Relaxed surfaces of Ba3Ir2O7 (I4/mmm)

Miller indices refer to the conventional cell with roughly a = 4.1 Å, c = 21.7 Å. A slab's termination, or an adsorbate's site, needn't be the most stable one. Unless it was free, the lattice is the bulk crystal's, which may come from another functional.

A (001) slab (3 Ba, 2 Ir and 7 O atoms), relaxed in RPBE:
12
Lattice="4.0857 0 0 0 4.0857 0 0 0 24.0856" pbc="T T F"
O 0 0 7.914
Ba 2.043 2.043 8.049
Ir 0 0 9.941
O 2.043 0 9.909
O 0 2.043 9.909
O 0 0 12.043
Ba 2.043 2.043 12.043
Ir 0 0 14.145
O 2.043 0 14.177
O 0 2.043 14.177
Ba 2.043 2.043 16.036
O 0 0 16.172

A (001) slab with N added as an adsorbate (6 Ba, 4 Ir, 1 N and 14 O atoms), relaxed in RPBE with the first 14 atoms held:
25
Lattice="4.0857 4.0857 0 -4.0857 4.0857 0 0 0 24.0856" pbc="T T F"
O 0 0 6.664
O 0 4.086 6.664
Ba -2.043 2.043 6.799
Ba 2.043 2.043 6.799
Ir 0 0 8.691
O 0 2.043 8.659
O -2.043 4.086 8.659
Ir 0 4.086 8.691
O 2.043 4.086 8.659
O 0 6.129 8.659
O 0 0 10.793
Ba -2.043 2.043 10.793
Ba 2.043 2.043 10.793
O 0 4.086 10.793
O 0.01 2.044 12.655
O 2.042 4.076 12.655
Ir -0.026 0.026 12.929
Ir -0.007 4.093 12.904
O -2.047 4.048 13.196
O 0.037 6.133 13.196
O -0.162 0.162 14.923
Ba 2.031 2.055 14.872
Ba -2.095 2.095 15.003
O 0.219 3.866 14.954
N -0.363 4.449 16.004

A (001) slab with N added as an adsorbate (6 Ba, 4 Ir, 1 N and 14 O atoms), relaxed in RPBE with the first 14 atoms held:
25
Lattice="4.0857 4.0857 0 -4.0857 4.0857 0 0 0 24.0856" pbc="T T F"
O 0 0 6.664
O 0 4.086 6.664
Ba -2.043 2.043 6.799
Ba 2.043 2.043 6.799
Ir 0 0 8.691
O 0 2.043 8.659
O -2.043 4.086 8.659
Ir 0 4.086 8.691
O 2.043 4.086 8.659
O 0 6.129 8.659
O 0 0 10.793
Ba -2.043 2.043 10.793
Ba 2.043 2.043 10.793
O 0 4.086 10.793
O 0 6.12 12.614
Ir 0 4.106 12.908
Ir 0 8.157 12.881
O -2.043 4.06 12.986
O 2.043 4.06 12.986
O 0 2.038 13.202
Ba -1.997 2.054 14.924
Ba 1.997 2.054 14.924
O 0 4.227 14.91
O 0 7.814 14.925
N 0 0.473 15.978

A (001) slab (6 Ba, 4 Ir and 14 O atoms), relaxed in RPBE with the first 14 atoms held:
24
Lattice="4.0857 4.0857 0 -4.0857 4.0857 0 0 0 24.0856" pbc="T T F"
O 0 0 6.664
O 0 4.086 6.664
Ba -2.043 2.043 6.799
Ba 2.043 2.043 6.799
Ir 0 0 8.691
O 0 2.043 8.659
O -2.043 4.086 8.659
Ir 0 4.086 8.691
O 2.043 4.086 8.659
O 0 6.129 8.659
O 0 0 10.793
Ba -2.043 2.043 10.793
Ba 2.043 2.043 10.793
O 0 4.086 10.793
O 0.01 2.042 12.784
O 2.044 4.076 12.784
Ir -0.004 0.004 12.903
Ir 0.002 4.084 12.901
O -2.042 4.079 13.044
O 0.007 6.128 13.044
Ba -2.03 2.03 14.799
Ba 2.028 2.058 14.795
O -0.056 0.056 14.933
O 0.053 4.033 14.932

A (001) slab (3 Ba, 2 Ir and 7 O atoms), relaxed in r2SCAN:
12
Lattice="4.0138 0 0 0 4.0138 0 0 0 23.9863" pbc="T T F"
O 0 0 7.918
Ba 2.007 2.007 8.042
Ir 0 0 9.924
O 2.007 0 9.908
O 0 2.007 9.908
O 0 0 11.993
Ba 2.007 2.007 11.993
Ir 0 0 14.062
O 2.007 0 14.078
O 0 2.007 14.078
Ba 2.007 2.007 15.944
O 0 0 16.068

A (110) slab (12 Ba, 8 Ir and 28 O atoms, net moment 2.2 μB), relaxed in r2SCAN with the first 20 atoms held:
48
Lattice="5.6764 0 0 -2.8382 10.7421 0 0 0 27.1528" pbc="T T F"
O 0 0 12.157
Ba 2.838 0 12.157
Ir 0 2.069 12.157
Ba 2.838 3.958 12.157
O 0 4.093 12.157
O 2.838 6.649 12.157
Ba 0 6.784 12.157
Ir 2.838 8.673 12.157
O 1.419 2.058 13.576
O 4.257 2.058 13.576
O -1.419 8.684 13.576
O 1.419 8.684 13.576
Ba 0 0 14.996
O 2.838 0 14.996
Ir 2.838 2.069 14.996
Ba 0 3.958 14.996
O 2.838 4.093 14.996
O 0 6.649 14.996
Ba 2.838 6.784 14.996
Ir 0 8.673 14.996
O 3.849 2.035 7.95
O 0.923 8.669 7.934
O 2.347 0.039 9.131
Ir 2.431 2.017 9.097
Ir -0.439 8.687 9.122
Ba -0.365 3.946 9.181
Ba 2.464 6.815 9.172
Ba 2.389 10.728 9.184
O 2.466 3.971 9.259
O -0.393 6.689 9.32
O 1.251 2.028 10.649
O -1.582 8.734 10.674
O 1.461 8.682 10.84
O 4.301 2.064 10.851
O 1.463 2.064 16.302
O -1.377 8.682 16.313
O 4.089 2.028 16.504
O 1.257 8.734 16.479
O 2.445 6.689 17.833
O -0.373 3.971 17.894
O 5.185 0.039 18.022
Ba 2.474 3.946 17.972
Ba -0.374 6.815 17.981
Ir 2.4 8.687 18.031
Ba -0.45 10.728 17.968
Ir -0.408 2.017 18.055
O 1.011 2.035 19.203
O -1.915 8.669 19.219

A (100) slab (18 Ba, 12 Ir and 42 O atoms), relaxed in r2SCAN with the first 24 atoms held:
72
Lattice="4.0138 0 0 0 21.4842 0 0 0 25.8346" pbc="T T F"
Ba 0 0 11.914
O 2.007 2.058 11.914
Ba 0 3.958 11.914
O 0 6.649 11.914
Ir 0 8.673 11.914
O 2.007 8.684 11.914
O 0 10.742 11.914
Ir 0 12.811 11.914
O 2.007 12.8 11.914
O 0 14.835 11.914
Ba 0 17.526 11.914
O 2.007 19.426 11.914
O 2.007 0 13.921
O 0 2.058 13.921
Ir 2.007 2.069 13.921
O 2.007 4.093 13.921
Ba 2.007 6.784 13.921
O 0 8.684 13.921
Ba 2.007 10.742 13.921
O 0 12.8 13.921
Ba 2.007 14.7 13.921
O 2.007 17.391 13.921
O 0 19.426 13.921
Ir 2.007 19.415 13.921
O 0 10.736 7.085
Ir 0 8.861 7.295
Ir 0 12.611 7.294
O 2.007 8.867 7.46
O 2.007 12.605 7.46
O 0 7.024 7.696
O 0 14.448 7.692
O 2.007 2.153 7.819
O 2.007 19.331 7.818
Ba 0 3.947 7.932
Ba 0 17.54 7.932
Ba 0 0.001 8.035
Ba 2.007 7.02 9.609
Ba 2.007 14.459 9.605
Ba 2.007 10.74 9.714
O 2.007 0 9.774
O 0 2.064 9.832
Ir 2.007 2.119 9.839
O 2.007 4.178 9.756
O 2.007 17.307 9.755
O 0 19.421 9.83
Ir 2.007 19.365 9.839
O 0 8.76 10.029
O 0 12.725 10.029
O 2.007 1.983 15.805
O 2.007 19.502 15.806
Ir 0 8.623 15.996
O 2.007 8.679 16.004
O 2.007 12.806 16.003
Ir 0 12.861 15.996
O 0 6.565 16.08
O 0 10.742 16.06
O 0 14.92 16.079
Ba 0 21.482 16.12
Ba 0 3.717 16.23
Ba 0 17.762 16.225
Ba 2.007 10.743 17.8
Ba 2.007 6.798 17.903
Ba 2.007 14.689 17.903
O 0 8.589 18.016
O 0 12.896 18.015
O 2.007 3.706 18.142
O 2.007 17.766 18.139
O 0 1.863 18.375
O 0 19.609 18.374
Ir 2.007 1.869 18.541
Ir 2.007 19.603 18.54
O 2.007 21.478 18.749

A (101) slab (18 Ba, 12 Ir and 42 O atoms, net moment 0.3 μB), relaxed in r2SCAN with the first 26 atoms held:
72
Lattice="8.0277 0 0 -2.0069 10.928 0 0 0 27.6367" pbc="T T F"
Ba 2.007 5.563 11.846
Ba 6.021 5.563 11.846
O 0 7.431 12.195
O 4.014 7.431 12.195
Ba 2.007 9.454 12.572
Ba 6.021 9.454 12.572
O 2.007 0.549 12.95
O 6.021 0.549 12.95
Ba 0 2.416 13.299
Ba 4.014 2.416 13.299
O 0 5.062 13.794
O 4.014 5.062 13.794
Ir 0 7.051 14.165
O 2.007 7.062 14.167
Ir 4.014 7.051 14.165
O 6.021 7.062 14.167
O 0 9.085 14.545
O 4.014 9.085 14.545
O 0 0.18 14.923
Ir 2.007 0.191 14.925
O 4.014 0.18 14.923
Ir 6.021 0.191 14.925
O 2.007 2.181 15.297
O 6.021 2.181 15.297
Ba 2.007 4.826 15.791
Ba 6.021 4.826 15.791
Ba 2.002 6.538 8.025
O 0.146 8.227 8.277
O 3.866 8.227 8.279
Ba 6.019 9.991 8.739
Ba 2.006 10.225 8.814
O 2.023 1.367 8.957
O 6.008 1.352 8.956
Ba -0.017 3.064 9.422
Ba 4.034 3.112 9.46
O 0.143 5.747 9.821
O 3.874 5.75 9.824
Ir -0.004 7.747 10.185
Ir 4.017 7.748 10.186
O 6.02 7.843 10.272
O 2.007 7.896 10.285
O -0.019 9.826 10.535
O 4.031 9.827 10.537
O 0.001 0.86 10.903
Ir 6.031 0.947 10.938
Ir 1.998 0.951 10.936
O 4.014 0.946 10.993
O 1.993 2.962 11.28
O 6.036 2.968 11.282
O -0.02 6.699 16.043
O 4.033 6.696 16.042
Ba 6.02 8.593 16.624
Ba 2.008 8.557 16.658
O -0.013 10.686 16.763
O 4.028 10.711 16.763
Ba 0.046 1.315 17.606
Ba 3.967 1.253 17.657
O -0.178 4.203 18.125
O 4.179 4.244 18.174
O 2.004 5.98 18.37
Ir 0.031 6.038 18.706
Ir 3.989 6.065 18.716
O 6.032 6.066 18.797
O 2.03 9.834 19.117
O 0.077 7.835 19.214
O 3.94 7.882 19.18
O 5.994 9.685 19.332
O 1.959 0.569 19.411
O 6.063 0.709 19.42
Ir -0.013 9.688 19.403
Ir 4.023 9.761 19.385
Ba 6.043 3.758 19.901

A (213) slab (18 Ba, 12 Ir and 42 O atoms, net moment 1.1 μB), relaxed in r2SCAN with the first 29 atoms held:
72
Lattice="8.9752 0 0 -0.8975 11.0744 0 0 0 27.1177" pbc="T T F"
O 4.488 5.061 11.628
Ba 1.795 0.873 11.753
O 7.18 7.759 11.877
O 0 3.087 12.123
Ir 4.488 3.098 12.12
O 5.385 9.951 12.253
Ba 7.18 5.149 12.531
O 4.488 1.091 12.623
Ba 0.898 8.108 12.715
O 2.693 3.305 12.993
Ir 3.59 10.159 13.126
O 8.078 10.169 13.124
O 0.898 5.498 13.369
Ba 7.18 1.309 13.494
O 3.59 8.195 13.618
Ir 0.898 3.534 13.861
O 5.385 3.524 13.864
O 1.795 10.388 13.994
Ba 3.59 5.585 14.273
O 0.898 1.528 14.364
Ba 6.283 8.545 14.456
O 8.078 3.742 14.735
Ir 0 10.595 14.867
O 4.488 10.606 14.865
O 6.283 5.934 15.11
Ba 3.59 1.746 15.235
O 0 8.632 15.36
O 1.795 3.96 15.605
Ir 6.283 3.971 15.603
O 3.752 2.679 7.022
Ir 3.405 1.08 7.575
O 1.099 8.355 7.96
Ba 0.043 0.171 8.444
O 2.291 10.618 8.427
O 7.115 2.075 8.748
Ba 5.411 3.852 8.879
Ba 8.215 7.262 9.32
Ir 2.063 8.945 9.403
O 0.747 2.369 9.575
O 6.311 9.257 9.658
O 7.949 4.614 9.912
Ba 5.453 0.372 10.11
O 1.801 7.226 10.303
O 3.686 2.669 10.423
Ir 8.04 2.659 10.374
O -0.137 9.612 10.52
Ba 1.79 4.554 10.677
O 8.058 0.658 10.88
Ba 4.504 7.644 11.051
O 2.74 9.706 11.128
O 6.248 2.853 11.285
Ir 7.155 9.717 11.381
O 7.237 10.886 15.845
Ba 0.241 5.996 16.064
O 6.532 1.967 16.155
Ba 2.907 9.152 16.405
O 0.925 11.059 16.442
O 4.663 4.165 16.583
O 3.189 6.377 16.861
Ir 6.55 0.18 16.967
Ba 0.137 2.516 17.136
O 7.296 4.578 17.186
O 5.702 9.37 17.398
Ir 3.163 4.524 17.684
Ba 5.617 6.502 17.728
O 5.046 0.578 18
Ba -0.429 9.968 18.231
O 3.374 2.767 18.398
O 1.574 4.871 18.4
Ir 3.268 0.872 18.661
O 2.124 10.097 18.75
O 1.478 1.091 19.049

A (101) slab (18 Ba, 12 Ir and 42 O atoms), relaxed in r2SCAN with the first 26 atoms held:
72
Lattice="8.0277 0 0 -2.0069 10.928 0 0 0 27.6367" pbc="T T F"
Ba 2.007 10.191 11.846
Ba 6.021 10.191 11.846
O 2.007 1.286 12.223
O 6.021 1.286 12.223
Ba 0 3.154 12.572
Ba 4.014 3.154 12.572
O 0 5.799 13.067
O 4.014 5.799 13.067
Ir 0 7.788 13.438
O 2.007 7.799 13.44
Ir 4.014 7.788 13.438
O 6.021 7.799 13.44
O 0 9.822 13.818
O 4.014 9.822 13.818
O 0 0.917 14.196
Ir 2.007 0.928 14.198
O 4.014 0.917 14.196
Ir 6.021 0.928 14.198
O 2.007 2.918 14.57
O 6.021 2.918 14.57
Ba 2.007 5.563 15.064
Ba 6.021 5.563 15.064
O 0 7.431 15.413
O 4.014 7.431 15.413
Ba 2.007 9.454 15.791
Ba 6.021 9.454 15.791
Ba -0.001 0.276 7.903
O 1.854 2.251 8.245
O 6.173 2.25 8.247
Ba 4.012 3.672 8.52
Ba 0.001 4.026 8.744
O 4.001 6.872 8.943
O 0.011 6.861 8.967
Ir 0.036 8.737 9.08
Ir 3.978 8.736 9.071
O 6.023 8.812 9.091
O 2.004 8.754 9.265
O -0.048 10.612 9.64
O 4.065 10.614 9.644
Ir 2.013 1.71 10.162
Ir 6.014 1.71 10.162
O 0 1.671 10.256
O 4.014 1.789 10.261
O 1.999 3.724 10.549
O 6.028 3.728 10.546
Ba 2.03 6.499 10.948
Ba 5.997 6.524 10.918
O -0.009 8.181 11.601
O 4.022 8.191 11.598
O 2.015 0.536 16.036
O 6.013 0.526 16.039
Ba -0.023 2.218 16.689
Ba 4.038 2.193 16.719
O 0.007 4.993 17.088
O 4.008 4.989 17.091
O 6.02 6.93 17.375
O 2.007 7.043 17.38
Ir -0.007 7.007 17.475
Ir 4.02 7.007 17.474
O 0.049 9.033 17.995
O 3.963 9.03 17.992
O 6.023 10.89 18.374
O 2.005 10.832 18.542
Ir -0.036 10.908 18.556
Ir 4.05 10.909 18.565
O 6.034 1.844 18.693
O 1.996 1.855 18.669
Ba 2.006 4.691 18.893
Ba 6.022 5.045 19.116
O 0.153 6.466 19.391
O 3.862 6.467 19.39
Ba 2.008 8.442 19.733

A (101) slab (9 Ba, 6 Ir and 21 O atoms, net moment 0.8 μB), relaxed in r2SCAN with the first 14 atoms held:
36
Lattice="4.0138 0 0 -2.0069 10.928 0 0 0 27.1425" pbc="T T F"
O 2.007 2.918 11.351
Ba 2.007 5.563 11.846
O 0 7.431 12.195
Ba 2.007 9.454 12.572
O 2.007 0.549 12.95
Ba 0 2.416 13.299
O 0 5.062 13.794
Ir 0 7.051 14.165
O 2.007 7.062 14.167
O 0 9.085 14.545
O 0 0.18 14.923
Ir 2.007 0.191 14.925
O 2.007 2.181 15.297
Ba 2.007 4.826 15.791
Ba 2.007 6.53 8.001
O 0 8.133 8.142
Ba 2.007 10.195 8.776
O 2.007 1.331 8.96
Ba 0 3.01 9.457
O 0 5.701 9.707
O 2.007 7.862 10.144
Ir 0 7.745 10.166
O 0 9.808 10.464
O 0 0.848 10.954
Ir 2.007 0.923 10.958
O 0 6.775 16.031
Ba 2.007 8.616 16.59
O 0 10.734 16.761
O 0 4.101 17.726
Ba 0 1.291 17.901
O 2.007 5.764 18.531
Ir 0 5.738 18.603
O 0 7.481 19.253
O 2.007 9.35 19.269
O 2.007 0.22 19.414
Ir 0 9.334 19.39
